Relaxed structures: P63/mmc AuSn(10-10) on P63/mmc Mg(0001)

3 cells of AuSn(10-10) on 8 of Mg(0001), with [0001] along [1-100]; the film is strained by −2.6% and −3.4% in the plane and +3.8% along its normal. The learned potential PET-MAD placed the film on the substrate, for up to three pairs of terminations. DFT then relaxed up to 6 Å on each side of the interface, with the rest of the substrate held and the rest of the film rigid, and the same atoms of each slab alone.

The interface (24 Au, 40 Mg and 24 Sn atoms), relaxed in r2SCAN+rVV10:
88
Lattice="0 5.4417 0 -12.567 0 0 0 0 40.32" pbc="T T F"
Mg -10.996 0.907 6.764
Mg -7.854 0.907 6.764
Mg -4.712 0.907 6.764
Mg -1.571 0.907 6.764
Mg -9.425 3.628 6.764
Mg -6.283 3.628 6.764
Mg -3.142 3.628 6.764
Mg 0 3.628 6.764
Mg -9.424 1.813 9.38
Mg -6.282 1.813 9.38
Mg -3.14 1.813 9.38
Mg 0.001 1.813 9.38
Mg -10.995 4.534 9.38
Mg -7.853 4.534 9.38
Mg -4.711 4.534 9.38
Mg -1.57 4.534 9.38
Mg -10.996 0.907 11.977
Mg -7.854 0.907 11.977
Mg -4.713 0.907 11.977
Mg -1.571 0.907 11.977
Mg -9.425 3.628 11.977
Mg -6.284 3.628 11.977
Mg -3.142 3.628 11.977
Mg 0 3.628 11.977
Mg -10.97 4.515 14.361
Mg -1.599 4.541 14.372
Mg -7.839 4.54 14.503
Mg -4.719 4.542 14.519
Mg -6.304 1.806 14.64
Mg -3.12 1.794 14.663
Mg -9.454 1.761 14.832
Mg -0.017 1.8 14.997
Mg -12.552 4.481 16.768
Mg -2.967 3.846 16.963
Mg -9.551 4.034 16.957
Mg -6.288 3.832 17.069
Mg -4.646 1.101 17.265
Mg -7.879 1.16 17.568
Mg -1.682 1.31 18.343
Mg -10.96 1.466 18.28
Au -6.08 2.265 19.23
Sn -8.272 4.105 19.536
Sn -0.071 4.088 19.505
Sn -4.294 4.422 19.476
Au -2.304 2.825 20.666
Au -10.551 0.119 20.754
Au -10.439 2.822 20.752
Au -6.37 0.102 20.892
Au -2.072 0.128 20.888
Sn -8.358 1.508 22.096
Sn -4.36 1.539 22.066
Sn -0.045 1.554 22.124
Sn -6.371 4.003 23.141
Sn -10.542 4.242 23.272
Sn -2.189 4.18 23.291
Au -8.392 0.08 24.574
Au -4.337 0.079 24.555
Au -0.082 0.112 24.598
Au -8.495 2.808 24.63
Au -4.261 2.803 24.633
Au -0.081 2.838 24.628
Sn -10.557 1.443 25.962
Sn -6.368 1.443 25.962
Sn -2.179 1.443 25.962
Sn -8.463 4.164 27.116
Sn -4.274 4.164 27.116
Sn -0.085 4.164 27.116
Au -10.558 0.083 28.487
Au -6.369 0.083 28.487
Au -2.18 0.083 28.487
Au -10.558 2.804 28.487
Au -6.369 2.804 28.487
Au -2.18 2.804 28.487
Sn -8.46 1.444 29.798
Sn -4.271 1.444 29.798
Sn -0.081 1.444 29.798
Sn -10.537 4.162 31.033
Sn -6.348 4.162 31.033
Sn -2.159 4.162 31.033
Au -8.444 0.073 32.302
Au -4.255 0.073 32.302
Au -0.066 0.073 32.302
Au -8.441 2.811 32.315
Au -4.252 2.811 32.315
Au -0.063 2.811 32.315
Sn -10.536 1.435 33.592
Sn -6.347 1.435 33.592
Sn -2.158 1.435 33.592

The strained slab of P63/mmc AuSn(10-10) alone (24 Au and 24 Sn atoms), relaxed in r2SCAN+rVV10:
48
Lattice="0 5.4417 0 -12.567 0 0 0 0 28" pbc="T T F"
Sn -12.556 4.151 6.99
Sn -8.366 4.155 6.989
Sn -4.178 4.154 6.989
Au -10.462 0.083 8.241
Au -6.271 0.084 8.242
Au -2.082 0.083 8.242
Au -10.458 2.779 8.243
Au -6.272 2.779 8.245
Au -2.084 2.779 8.245
Sn -12.56 1.431 9.539
Sn -8.371 1.428 9.54
Sn -4.183 1.43 9.54
Sn -10.554 4.152 10.725
Sn -6.365 4.152 10.726
Sn -2.176 4.153 10.726
Au -8.465 0.074 12.066
Au -4.275 0.075 12.065
Au -0.086 0.075 12.065
Au -8.465 2.789 12.066
Au -4.275 2.79 12.068
Au -0.087 2.79 12.066
Sn -10.563 1.433 13.42
Sn -6.374 1.433 13.42
Sn -2.185 1.433 13.42
Sn -8.468 4.153 14.574
Sn -4.279 4.153 14.574
Sn -0.09 4.153 14.574
Au -10.563 0.072 15.945
Au -6.374 0.072 15.945
Au -2.185 0.072 15.945
Au -10.563 2.793 15.945
Au -6.374 2.793 15.945
Au -2.185 2.793 15.945
Sn -8.465 1.433 17.256
Sn -4.276 1.433 17.256
Sn -0.087 1.433 17.256
Sn -10.542 4.151 18.491
Sn -6.353 4.151 18.491
Sn -2.164 4.151 18.491
Au -8.449 0.063 19.76
Au -4.26 0.063 19.76
Au -0.071 0.063 19.76
Au -8.446 2.8 19.773
Au -4.257 2.8 19.773
Au -0.068 2.8 19.773
Sn -10.541 1.425 21.05
Sn -6.352 1.425 21.05
Sn -2.163 1.425 21.05
